Relaxed structures from a DFT study of these cases:
- an O vacancy with added 2 H near the interface of amorphous Al2O3 on bixbyite In2O3(001)
- an O vacancy near the interface of amorphous Al2O3 on bixbyite In2O3(001)

They can include metastable forms and reference structures, such as a clean host or a free molecule. Learned potentials proposed many of the starting structures, and made any amorphous part.

A periodic cell (Al44H2In48O137, charge +4), relaxed in HSE06:
231
Lattice="10.1571 0 0 0 10.1571 0 0 0 26.5713" pbc="T T T"
O 6.476 4.007 0.163
O 1.985 4.554 0.294
O 3.884 9.499 0.37
In 2.714 7.791 0.924
In 0.093 4.99 1.034
In 0.24 9.837 1.04
In 7.897 2.701 1.068
In 7.61 7.766 1.108
In 5.32 0.585 1.217
In 2.727 2.803 1.21
In 5.347 5.438 1.226
O 9.333 1.235 2.08
O 6.322 9.099 2.128
O 4.211 4.061 2.244
O 1.201 6.422 2.189
O 4.007 6.811 2.354
O 1.727 9.173 2.44
O 8.771 4.131 2.454
O 6.79 6.349 2.511
O 9.081 8.666 2.469
O 3.689 1.348 2.552
O 6.526 1.738 2.617
O 1.423 3.612 2.703
In 7.838 0.125 3.265
In 2.66 5.248 3.279
In 9.994 2.649 3.596
In 0.487 7.784 3.613
In 5.542 7.766 3.627
In 4.935 2.673 3.709
In 2.681 0.175 3.959
In 7.786 5.205 3.978
O 1.354 1.701 4.817
O 6.451 3.666 4.81
O 9.123 6.784 4.762
O 4.066 8.746 4.814
O 6.821 9.198 4.843
O 8.754 1.246 4.851
O 3.673 4.154 4.911
O 1.731 6.341 4.968
O 9.195 3.98 5.205
O 6.349 6.44 5.241
O 1.303 9.101 5.248
O 4.117 1.339 5.299
In 2.691 2.739 6.147
In 0.12 5.503 6.082
In 2.745 7.778 6.131
In 7.81 7.788 6.121
In 0.148 0.507 6.156
In 7.787 2.666 6.164
In 5.26 4.87 6.17
In 5.292 9.989 6.169
O 6.37 1.351 7.203
O 1.299 4.173 7.226
O 4.1 6.381 7.167
O 9.204 9.134 7.177
O 1.691 1.375 7.519
O 6.822 4.119 7.539
O 8.872 6.344 7.52
O 9.122 1.747 7.63
O 6.487 8.744 7.593
O 4.047 3.624 7.699
O 3.727 9.158 7.763
O 1.562 7.04 7.929
In 7.785 0.2 8.397
In 2.786 5.181 8.454
H 2.002 7.64 8.564
In 5.029 7.644 8.583
In 5.619 2.702 8.735
In 0.484 2.77 8.709
In 9.844 7.829 8.749
In 2.576 0.273 8.99
In 7.812 5.212 9.036
O 6.474 6.747 9.799
O 1.463 8.796 9.844
O 3.988 1.576 9.929
O 9.138 3.695 9.869
O 6.812 1.331 9.968
O 1.764 4.164 9.991
O 3.688 6.583 9.963
O 8.752 9.245 9.95
O 1.227 1.413 10.317
O 6.351 4.043 10.319
O 9.213 6.459 10.303
In 7.817 2.746 11.3
In 0.129 4.89 11.296
In 5.263 5.599 11.314
In 7.763 7.744 11.267
In 0.127 10.053 11.331
In 5.227 0.818 11.401
In 2.645 2.718 11.371
In 2.5 7.711 11.364
O 5.794 8.992 11.487
H 5.152 8.354 11.833
O 4.12 4.074 12.226
O 1.164 6.433 12.348
O 9.219 1.431 12.398
O 8.709 4.19 12.619
O 6.718 6.482 12.637
O 9.013 8.813 12.611
O 1.703 9.238 12.572
O 6.505 1.752 12.723
O 1.338 3.71 12.738
O 4.012 6.963 12.676
O 3.629 1.372 12.845
In 7.805 0.186 13.527
In 2.647 5.311 13.496
In 9.983 2.829 13.94
In 0.383 7.727 13.925
In 4.884 2.765 13.976
In 7.824 5.343 14.167
In 5.322 7.616 14.235
In 2.46 0.14 14.308
O 6.914 8.915 14.728
O 3.763 4.309 14.879
O 8.83 7.019 14.857
O 4.071 9.077 15.021
O 1.008 1.592 15.101
O 6.674 3.558 15.092
O 1.912 6.593 15.082
O 5.742 1.234 15.225
O 8.613 1.152 15.24
O 0.873 9.235 15.211
O 9.274 4.206 15.317
O 6.05 6.046 15.309
Al 7.18 1.998 15.835
Al 7.955 8.127 15.936
Al 4.695 0.161 16.134
Al 10.048 0.265 16.113
O 3.273 1.206 16.194
O 1.543 3.904 16.384
Al 6.088 4.678 16.369
Al 3.15 4.639 16.496
Al 1.843 2.107 16.732
Al 10.113 4.721 16.761
Al 1.686 7.065 16.788
O 9.092 9.082 16.916
O 4.698 3.926 17.168
O 0.073 6.433 17.205
O 7.025 7.572 17.307
O 7.523 4.838 17.432
O 0.606 1.086 17.554
O 7.259 2.051 17.572
O 2.906 6 17.596
O 5.557 9.875 17.568
O 1.471 8.429 17.928
O 9.759 3.869 18.337
O 2.457 2.831 18.412
Al 7.618 6.328 18.395
Al 9.854 8.171 18.352
Al 8.004 3.395 18.501
Al 5.845 8.263 18.578
Al 6.493 0.78 18.737
Al 4.193 3.127 18.665
O 4.124 7.942 18.907
Al 0.764 0.715 19.306
Al 2.595 8.696 19.297
O 4.986 1.722 19.392
Al 1.104 3.595 19.384
Al 3.378 6.195 19.446
O 6.214 6.564 19.366
O 8.909 6.983 19.432
O 6.832 9.376 19.578
O 9.761 9.539 19.591
O 2.462 0.242 19.726
O 6.896 3.879 19.736
O 4.298 4.539 19.681
O 7.715 1.442 20.009
O 0.335 2.199 20.2
O 1.892 4.908 20.222
O 2.113 7.327 20.269
Al 5.974 5.312 20.608
Al 8.251 9.833 20.658
Al 3.958 0.98 20.812
Al 6.532 2.556 20.962
O 4.312 6.28 21.194
Al 8.597 6.796 21.256
O 3.131 2.473 21.506
Al 3.744 4.227 21.459
Al 9.332 2.274 21.627
Al 1.686 6.174 21.633
O 7.343 5.683 21.72
O 5.571 1.223 21.753
O 5.489 3.952 21.817
O 7.92 8.38 21.793
O 3.756 9.507 21.78
O 9.21 0.534 22.007
O 10.082 6.125 21.997
O 7.812 2.954 22.112
Al 4.02 7.727 22.2
O 0.199 3.406 22.537
O 2.529 4.68 22.68
Al 1.875 2.869 22.84
O 2.43 7.357 22.851
O 1.522 0.987 22.959
Al 6.98 4.243 23.098
Al 2.96 0.004 23.218
Al 6.972 8.309 23.341
Al 0.039 0.077 23.403
Al 9.997 4.979 23.408
Al 5.758 1.192 23.5
O 5.252 7.739 23.486
O 0.154 8.578 23.968
O 6.93 10.028 23.984
O 4.134 0.931 24.137
O 6.2 2.737 24.175
O 8.47 4.697 24.169
O 6.158 5.397 24.182
O 7.984 7.406 24.442
Al 1.793 7.709 24.528
O 1.711 3.169 24.623
O 0.898 5.893 24.57
O 2.525 9.357 24.67
O 9.525 1.06 24.781
Al 4.867 6.379 24.887
Al 2.361 4.889 25.174
Al 7.531 5.831 25.239
O 4.143 4.615 25.336
Al 7.961 0.354 25.368
Al 9.489 7.791 25.397
O 3.171 6.834 25.461
Al 0.502 2.26 25.563
Al 5.295 3.288 25.573
Al 3.25 0.486 25.753
O 6.056 6.747 26.298
O 8.649 9.159 26.319
O 4.245 2.022 26.443
O 0.908 8.088 26.361
O 1.616 1.185 26.542
O 6.982 1.16 26.525
O 8.822 6.356 26.544
O 9.631 3.233 26.56

A periodic cell (Al44H2In48O137, charge +3, net moment 1 μB), relaxed in HSE06:
231
Lattice="10.1571 0 0 0 10.1571 0 0 0 26.5713" pbc="T T T"
O 6.472 4.007 0.159
O 1.973 4.55 0.273
O 3.879 9.497 0.364
In 2.705 7.788 0.925
In 0.09 4.984 1.034
In 0.23 9.835 1.04
In 7.888 2.699 1.073
In 7.606 7.765 1.107
In 5.309 0.585 1.218
In 2.719 2.809 1.203
In 5.337 5.438 1.221
O 9.324 1.235 2.077
O 6.319 9.101 2.119
O 4.2 4.06 2.234
O 1.194 6.424 2.183
O 4 6.807 2.344
O 1.719 9.172 2.426
O 3.677 1.353 2.541
O 8.761 4.133 2.452
O 6.783 6.348 2.502
O 9.074 8.666 2.464
O 6.515 1.739 2.614
O 1.406 3.619 2.688
In 7.831 0.128 3.27
In 2.651 5.248 3.282
In 9.986 2.652 3.602
In 0.479 7.784 3.616
In 5.536 7.769 3.621
In 4.923 2.678 3.71
In 2.67 0.179 3.952
In 7.779 5.211 3.98
O 8.752 1.253 4.846
O 1.349 1.708 4.816
O 6.442 3.674 4.801
O 9.113 6.789 4.764
O 4.05 8.753 4.773
O 6.809 9.202 4.833
O 3.661 4.155 4.899
O 1.719 6.348 4.958
O 9.19 3.99 5.202
O 6.342 6.446 5.226
O 1.285 9.108 5.228
O 4.106 1.345 5.282
In 0.114 5.512 6.093
In 2.74 7.79 6.121
In 7.794 7.794 6.127
In 0.148 0.513 6.169
In 2.686 2.736 6.158
In 7.779 2.675 6.164
In 5.248 4.882 6.168
In 5.272 9.991 6.162
O 6.358 1.362 7.18
O 1.293 4.171 7.218
O 4.097 6.396 7.155
O 9.188 9.14 7.168
O 1.695 1.364 7.535
O 6.822 4.135 7.527
O 8.862 6.355 7.526
O 9.117 1.753 7.623
O 6.463 8.75 7.581
O 4.046 3.642 7.668
O 3.695 9.168 7.679
O 1.548 7.036 7.908
In 7.764 0.204 8.384
In 2.78 5.184 8.454
H 1.982 7.629 8.551
In 4.98 7.681 8.594
In 5.612 2.72 8.725
In 0.48 2.769 8.716
In 9.836 7.844 8.756
In 2.6 0.253 9.018
In 7.806 5.226 9.042
O 6.458 6.793 9.806
O 1.393 8.795 9.838
O 6.799 1.336 9.944
O 3.984 1.659 9.891
O 9.133 3.705 9.869
O 8.717 9.252 9.944
O 1.739 4.174 9.986
O 3.67 6.549 9.95
O 1.219 1.42 10.317
O 6.367 4.066 10.294
O 9.217 6.464 10.321
In 5.186 0.765 11.334
In 7.802 2.754 11.29
In 0.137 4.904 11.312
In 5.262 5.606 11.29
In 7.762 7.737 11.278
In 0.084 10.085 11.301
In 2.645 2.721 11.354
In 2.547 7.788 11.358
O 5.982 9.052 11.798
H 5.263 8.404 11.857
O 4.118 4.074 12.161
O 9.172 1.431 12.399
O 1.197 6.469 12.412
O 8.724 4.178 12.624
O 6.738 6.436 12.636
O 8.979 8.851 12.61
O 1.626 9.257 12.596
O 6.451 1.767 12.67
O 1.336 3.707 12.732
O 4.028 6.96 12.67
O 3.616 1.346 12.824
In 2.712 5.286 13.44
In 7.701 0.197 13.522
In 0.305 7.831 13.815
In 4.903 2.713 13.947
In 9.998 2.793 13.937
In 7.84 5.315 14.173
In 5.352 7.606 14.21
In 2.498 0.116 14.299
O 3.771 4.196 14.809
O 8.874 7 14.845
O 6.94 8.882 14.755
O 4.104 9.072 15.011
O 1.03 1.513 15.085
O 6.696 3.537 15.101
O 8.645 1.117 15.227
O 5.811 1.19 15.201
O 9.299 4.176 15.327
O 6.069 6.04 15.306
O 2.3 6.321 15.323
O 0.988 9.085 15.289
Al 7.228 1.987 15.836
Al 7.984 8.098 15.941
Al 4.732 0.151 16.122
Al 10.111 0.216 16.097
O 3.317 1.202 16.194
Al 3.088 4.855 16.333
O 1.572 3.88 16.399
Al 6.072 4.663 16.355
Al 1.893 2.113 16.738
Al 0.003 4.713 16.755
Al 1.73 7.088 16.842
O 9.122 9.066 16.906
O 4.634 4.023 17.13
O 0.102 6.44 17.168
O 7.044 7.577 17.321
O 7.509 4.837 17.428
O 0.638 1.069 17.536
O 7.275 2.056 17.576
O 5.569 9.88 17.575
O 2.866 5.988 17.736
O 1.474 8.439 17.986
O 9.771 3.891 18.346
Al 7.611 6.317 18.4
Al 9.856 8.174 18.36
O 2.442 2.786 18.459
Al 8.014 3.413 18.493
Al 4.165 3.18 18.611
Al 5.854 8.274 18.587
Al 6.487 0.799 18.74
O 4.137 7.971 18.95
Al 0.773 0.722 19.292
Al 2.599 8.695 19.348
O 4.985 1.77 19.375
Al 1.114 3.592 19.398
O 6.216 6.574 19.381
O 8.915 6.972 19.429
Al 3.401 6.201 19.472
O 6.832 9.391 19.585
O 9.755 9.551 19.591
O 6.921 3.897 19.744
O 4.311 4.542 19.693
O 2.461 0.247 19.75
O 7.711 1.45 20.017
O 0.319 2.196 20.197
O 1.911 4.861 20.308
O 2.122 7.313 20.307
Al 5.968 5.31 20.613
Al 8.249 9.842 20.657
Al 3.948 1.001 20.793
Al 6.52 2.566 20.951
O 4.317 6.278 21.213
Al 8.593 6.793 21.255
O 3.122 2.469 21.526
Al 3.721 4.224 21.459
Al 9.318 2.274 21.619
O 5.56 1.226 21.739
O 7.337 5.685 21.73
Al 1.687 6.166 21.663
O 5.48 3.95 21.819
O 7.92 8.379 21.79
O 3.752 9.505 21.779
O 9.198 0.536 22.013
O 10.075 6.123 22.003
O 7.8 2.951 22.116
Al 4.014 7.73 22.204
O 0.191 3.403 22.538
O 2.547 4.673 22.742
Al 1.866 2.861 22.848
O 2.43 7.353 22.869
O 1.511 0.982 22.959
Al 6.965 4.24 23.096
Al 2.954 0.006 23.212
Al 6.968 8.306 23.336
Al 0.03 0.076 23.404
Al 9.979 4.973 23.41
Al 5.75 1.193 23.487
O 5.248 7.742 23.489
O 0.146 8.576 23.965
O 6.922 10.028 23.977
O 4.129 0.929 24.132
O 6.189 2.734 24.174
O 8.456 4.69 24.173
O 6.146 5.395 24.181
O 7.977 7.401 24.437
Al 1.786 7.713 24.539
O 1.7 3.148 24.629
O 0.883 5.888 24.569
O 2.516 9.362 24.667
O 9.515 1.055 24.783
Al 4.858 6.38 24.888
Al 2.354 4.876 25.145
Al 7.519 5.828 25.24
O 4.138 4.615 25.347
Al 7.949 0.351 25.366
Al 9.481 7.785 25.392
O 3.167 6.838 25.462
Al 0.49 2.252 25.57
Al 5.289 3.285 25.573
Al 3.244 0.486 25.75
O 6.051 6.747 26.294
O 8.64 9.155 26.313
O 4.237 2.021 26.437
O 0.901 8.084 26.352
O 1.607 1.179 26.544
O 6.973 1.16 26.523
O 8.814 6.354 26.54
O 9.618 3.228 26.559

A periodic cell (Al44H2In48O137, charge +2), relaxed in HSE06:
231
Lattice="10.1571 0 0 0 10.1571 0 0 0 26.5713" pbc="T T T"
O 6.434 3.985 0.196
O 1.963 4.511 0.275
O 3.873 9.504 0.37
In 2.696 7.787 0.923
In 0.082 4.99 1.019
In 7.88 2.697 1.094
In 7.598 7.771 1.115
In 0.219 9.839 1.052
In 5.302 0.591 1.229
In 2.713 2.796 1.241
In 5.346 5.437 1.259
O 9.318 1.245 2.094
O 1.193 6.426 2.142
O 6.312 9.108 2.129
O 4.193 4.066 2.294
O 4.006 6.813 2.343
O 1.718 9.168 2.422
O 8.773 4.143 2.459
O 6.795 6.358 2.516
O 9.071 8.669 2.469
O 3.678 1.344 2.573
O 6.507 1.738 2.631
O 1.419 3.614 2.73
In 7.829 0.13 3.295
In 2.648 5.258 3.295
In 9.972 2.675 3.636
In 0.487 7.767 3.615
In 5.521 7.793 3.635
In 4.928 2.664 3.756
In 2.667 0.143 3.975
In 7.832 5.245 4
O 1.322 1.674 4.811
O 6.468 3.699 4.79
O 9.129 6.815 4.793
O 4.021 8.723 4.819
O 8.738 1.277 4.858
O 1.745 6.347 4.884
O 6.793 9.217 4.852
O 3.691 4.126 5.006
O 6.35 6.487 5.204
O 1.263 9.105 5.22
O 4.086 1.338 5.314
O 9.202 4.036 5.251
In 2.605 2.705 6.141
In 5.294 4.954 6.122
In 0.13 0.492 6.19
In 7.778 2.696 6.189
In 0.148 5.59 6.194
In 2.658 7.772 6.199
In 7.788 7.806 6.167
In 5.242 9.972 6.205
O 6.36 1.356 7.194
O 1.276 4.071 7.206
O 4.072 6.305 7.188
O 9.187 9.126 7.18
O 6.69 4.132 7.539
O 8.719 6.356 7.542
O 1.707 1.303 7.567
O 9.102 1.739 7.627
O 1.315 6.853 7.636
O 6.418 8.741 7.602
O 3.674 9.129 7.676
O 3.842 3.465 7.982
In 7.774 0.155 8.407
In 2.579 5.331 8.478
H 3.391 2.883 8.616
In 4.926 7.655 8.626
In 0.46 2.72 8.754
In 5.703 2.656 8.812
In 9.931 7.789 8.767
In 2.598 0.161 9.079
In 7.766 5.25 9.082
O 6.404 6.817 9.835
O 3.999 1.623 9.904
O 9.095 3.675 9.859
O 3.63 6.508 9.936
O 1.365 8.767 9.891
O 8.743 9.207 9.931
O 6.811 1.255 9.973
O 1.704 4.131 9.982
O 1.232 1.375 10.338
O 6.375 4.065 10.299
O 9.186 6.438 10.32
H 3.995 9.219 10.549
In 7.791 2.725 11.32
In 0.114 4.884 11.324
In 5.241 5.606 11.301
In 7.725 7.794 11.298
In 0.102 10.017 11.331
In 5.179 0.57 11.397
In 2.646 2.666 11.39
In 2.631 7.814 11.36
O 4.102 4.043 12.133
O 6.254 9.146 12.185
O 9.158 1.38 12.383
O 1.216 6.441 12.352
O 6.4 1.832 12.641
O 8.736 4.136 12.639
O 6.783 6.374 12.595
O 9.078 8.78 12.633
O 1.322 3.657 12.74
O 4.015 6.873 12.667
O 1.666 9.214 12.654
O 3.613 1.31 12.835
In 2.708 5.267 13.402
In 7.653 0.132 13.453
In 0.367 7.753 13.826
In 4.909 2.727 13.909
In 9.977 2.73 13.95
In 5.493 7.721 13.964
In 7.849 5.305 14.17
In 2.542 0.058 14.319
O 3.776 4.214 14.796
O 8.892 6.982 14.853
O 6.975 8.928 14.858
O 4.162 9.048 14.971
O 1.044 1.415 15.075
O 6.697 3.559 15.098
O 8.662 1.121 15.194
O 5.807 1.218 15.194
O 6.082 6.109 15.239
O 9.32 4.164 15.329
O 2.155 6.286 15.251
O 1.083 8.924 15.417
Al 7.242 1.993 15.806
Al 7.995 8.068 15.959
Al 4.775 0.124 16.092
Al 10.131 0.171 16.102
O 3.332 1.155 16.216
Al 6.037 4.731 16.29
Al 3.048 4.9 16.295
O 1.581 3.856 16.401
Al 1.914 2.085 16.734
Al 0.032 4.749 16.733
Al 1.674 7.241 16.71
O 9.131 9.056 16.92
O 4.619 4.079 17.11
O 0.095 6.482 17.179
O 7.47 4.864 17.405
O 7.054 7.582 17.352
O 0.641 1.063 17.531
O 7.292 2.055 17.563
O 5.572 9.887 17.582
O 2.84 6.086 17.651
O 1.46 8.475 18.019
O 9.763 3.918 18.323
Al 7.999 3.452 18.439
Al 7.597 6.314 18.413
Al 9.859 8.144 18.37
O 2.452 2.777 18.455
Al 4.172 3.2 18.573
Al 5.854 8.285 18.586
Al 6.5 0.808 18.728
O 4.138 7.979 18.965
Al 0.763 0.705 19.28
O 5.002 1.804 19.376
Al 1.102 3.585 19.363
Al 3.367 6.214 19.41
O 6.215 6.592 19.407
O 8.908 6.954 19.449
Al 2.599 8.704 19.352
O 6.821 9.403 19.595
O 9.742 9.54 19.604
O 6.932 3.909 19.732
O 4.296 4.565 19.66
O 2.46 0.256 19.762
O 7.713 1.448 20.038
O 0.307 2.191 20.173
O 1.895 4.868 20.268
O 2.117 7.319 20.307
Al 5.949 5.316 20.607
Al 8.24 9.837 20.657
Al 3.934 1.016 20.779
Al 6.496 2.571 20.928
O 4.292 6.263 21.217
Al 8.575 6.786 21.259
Al 3.694 4.245 21.425
O 3.104 2.48 21.512
Al 9.275 2.269 21.574
Al 1.676 6.164 21.645
O 5.537 1.234 21.738
O 7.316 5.682 21.743
O 5.455 3.951 21.799
O 7.905 8.376 21.796
O 3.747 9.502 21.785
O 9.185 0.537 22.015
O 10.065 6.122 22.005
O 7.768 2.948 22.116
Al 3.997 7.723 22.195
O 0.159 3.39 22.514
O 2.506 4.675 22.709
Al 1.838 2.861 22.819
O 2.416 7.348 22.872
O 1.506 0.98 22.958
Al 6.95 4.247 23.086
Al 2.951 0.007 23.213
Al 6.947 8.314 23.332
Al 0.02 0.085 23.399
Al 9.977 4.962 23.4
Al 5.736 1.205 23.481
O 5.232 7.737 23.49
O 0.136 8.583 23.964
O 6.905 10.036 23.98
O 4.12 0.935 24.141
O 6.174 2.74 24.183
O 8.449 4.7 24.167
O 6.137 5.392 24.192
O 7.96 7.419 24.44
Al 1.777 7.713 24.539
O 1.67 3.151 24.607
O 0.874 5.878 24.576
O 2.511 9.363 24.67
O 9.505 1.057 24.787
Al 4.844 6.374 24.894
Al 2.334 4.859 25.146
Al 7.516 5.845 25.227
O 4.115 4.61 25.323
Al 7.935 0.359 25.367
Al 9.469 7.802 25.392
O 3.155 6.841 25.477
Al 0.479 2.255 25.572
Al 5.269 3.288 25.579
Al 3.234 0.489 25.754
O 6.041 6.736 26.304
O 0.887 8.095 26.348
O 8.625 9.164 26.318
O 6.965 1.162 26.534
O 4.22 2.025 26.453
O 8.804 6.362 26.535
O 1.596 1.184 26.55
O 9.599 3.23 26.56
